Relaxed structures from a DFT study of BHCl adsorbed on Cu(111)

They can include metastable forms and reference structures, such as a clean host or a free molecule. Learned potentials proposed many of the starting structures, and made any amorphous part.

A slab (BClCu64H), relaxed in rev-vdW-DF2 with the first 32 atoms held:
67
Lattice="10.2041 0 0 -5.102 8.837 0 0 0 22.5" pbc="T T F"
Cu 1.276 0.736 6
Cu 3.826 0.736 6
Cu 6.378 0.736 6
Cu 8.929 0.736 6
Cu 0 2.946 6
Cu 2.551 2.946 6
Cu 5.102 2.946 6
Cu 7.653 2.946 6
Cu -1.276 5.155 6
Cu 1.275 5.155 6
Cu 3.826 5.155 6
Cu 6.378 5.155 6
Cu -2.551 7.364 6
Cu 0 7.364 6
Cu 2.551 7.364 6
Cu 5.102 7.364 6
Cu 0 0 8.083
Cu 2.551 0 8.083
Cu 5.102 0 8.083
Cu 7.653 0 8.083
Cu -1.276 2.209 8.083
Cu 1.275 2.209 8.083
Cu 3.826 2.209 8.083
Cu 6.378 2.209 8.083
Cu -2.551 4.418 8.083
Cu 0 4.418 8.083
Cu 2.551 4.418 8.083
Cu 5.102 4.418 8.083
Cu -3.827 6.628 8.083
Cu -1.276 6.628 8.083
Cu 1.276 6.628 8.083
Cu 3.826 6.628 8.083
Cu 5.069 1.502 10.14
Cu -1.31 3.7 10.143
Cu 1.246 3.697 10.145
Cu -2.581 5.909 10.139
Cu -0.035 5.911 10.141
Cu 2.513 5.91 10.14
Cu 5.072 5.915 10.148
Cu 1.237 8.123 10.147
Cu -0.035 1.493 10.152
Cu 2.528 1.488 10.156
Cu 7.612 1.488 10.155
Cu 3.806 3.696 10.171
Cu 6.334 3.697 10.169
Cu -3.856 8.122 10.154
Cu -1.31 8.122 10.151
Cu 3.792 8.121 10.15
Cu 1.235 0.76 12.208
Cu 8.882 0.758 12.211
Cu -0.044 2.968 12.211
Cu 2.482 2.97 12.211
Cu 7.638 2.972 12.205
Cu -1.32 5.178 12.206
Cu 1.231 5.178 12.203
Cu 3.775 5.207 12.194
Cu 6.341 5.205 12.195
Cu -2.597 7.385 12.203
Cu -0.044 7.359 12.2
Cu 2.507 7.39 12.204
Cu 5.058 7.398 12.217
Cu 3.789 0.749 12.254
Cu 6.322 0.755 12.25
Cu 5.058 3.009 12.275
B 5.043 1.577 13.747
H 5.092 2.834 13.99
Cl 5.018 0.711 15.286

A slab (BClCu64H), relaxed in rev-vdW-DF2 with the first 32 atoms held:
67
Lattice="10.2041 0 0 -5.102 8.837 0 0 0 22.5" pbc="T T F"
Cu 1.276 0.736 6
Cu 3.826 0.736 6
Cu 6.378 0.736 6
Cu 8.929 0.736 6
Cu 0 2.946 6
Cu 2.551 2.946 6
Cu 5.102 2.946 6
Cu 7.653 2.946 6
Cu -1.276 5.155 6
Cu 1.275 5.155 6
Cu 3.826 5.155 6
Cu 6.378 5.155 6
Cu -2.551 7.364 6
Cu 0 7.364 6
Cu 2.551 7.364 6
Cu 5.102 7.364 6
Cu 0 0 8.083
Cu 2.551 0 8.083
Cu 5.102 0 8.083
Cu 7.653 0 8.083
Cu -1.276 2.209 8.083
Cu 1.275 2.209 8.083
Cu 3.826 2.209 8.083
Cu 6.378 2.209 8.083
Cu -2.551 4.418 8.083
Cu 0 4.418 8.083
Cu 2.551 4.418 8.083
Cu 5.102 4.418 8.083
Cu -3.827 6.628 8.083
Cu -1.276 6.628 8.083
Cu 1.276 6.628 8.083
Cu 3.826 6.628 8.083
Cu 5.069 1.496 10.145
Cu 7.621 1.494 10.143
Cu 1.244 3.704 10.14
Cu 6.343 3.7 10.147
Cu -2.587 5.906 10.14
Cu -0.034 5.909 10.149
Cu 5.073 5.907 10.137
Cu -1.308 8.121 10.149
Cu -0.026 1.486 10.16
Cu 2.511 1.488 10.154
Cu -1.294 3.694 10.154
Cu 3.783 3.701 10.159
Cu 2.521 5.908 10.153
Cu -3.862 8.137 10.172
Cu 1.244 8.122 10.151
Cu 3.794 8.118 10.152
Cu 3.807 0.761 12.202
Cu 6.335 0.763 12.21
Cu 8.859 0.756 12.202
Cu 2.502 2.981 12.245
Cu 5.058 2.972 12.206
Cu 7.614 2.972 12.205
Cu -1.319 5.178 12.203
Cu 1.233 5.204 12.199
Cu 3.787 5.184 12.205
Cu 6.335 5.173 12.208
Cu -2.582 7.364 12.194
Cu -0.04 7.389 12.213
Cu 2.506 7.389 12.217
Cu 5.048 7.366 12.196
Cu 1.231 0.718 12.279
Cu -0.035 2.977 12.262
B 1.267 2.16 13.746
H 1.215 0.901 13.99
Cl 1.299 3.021 15.288
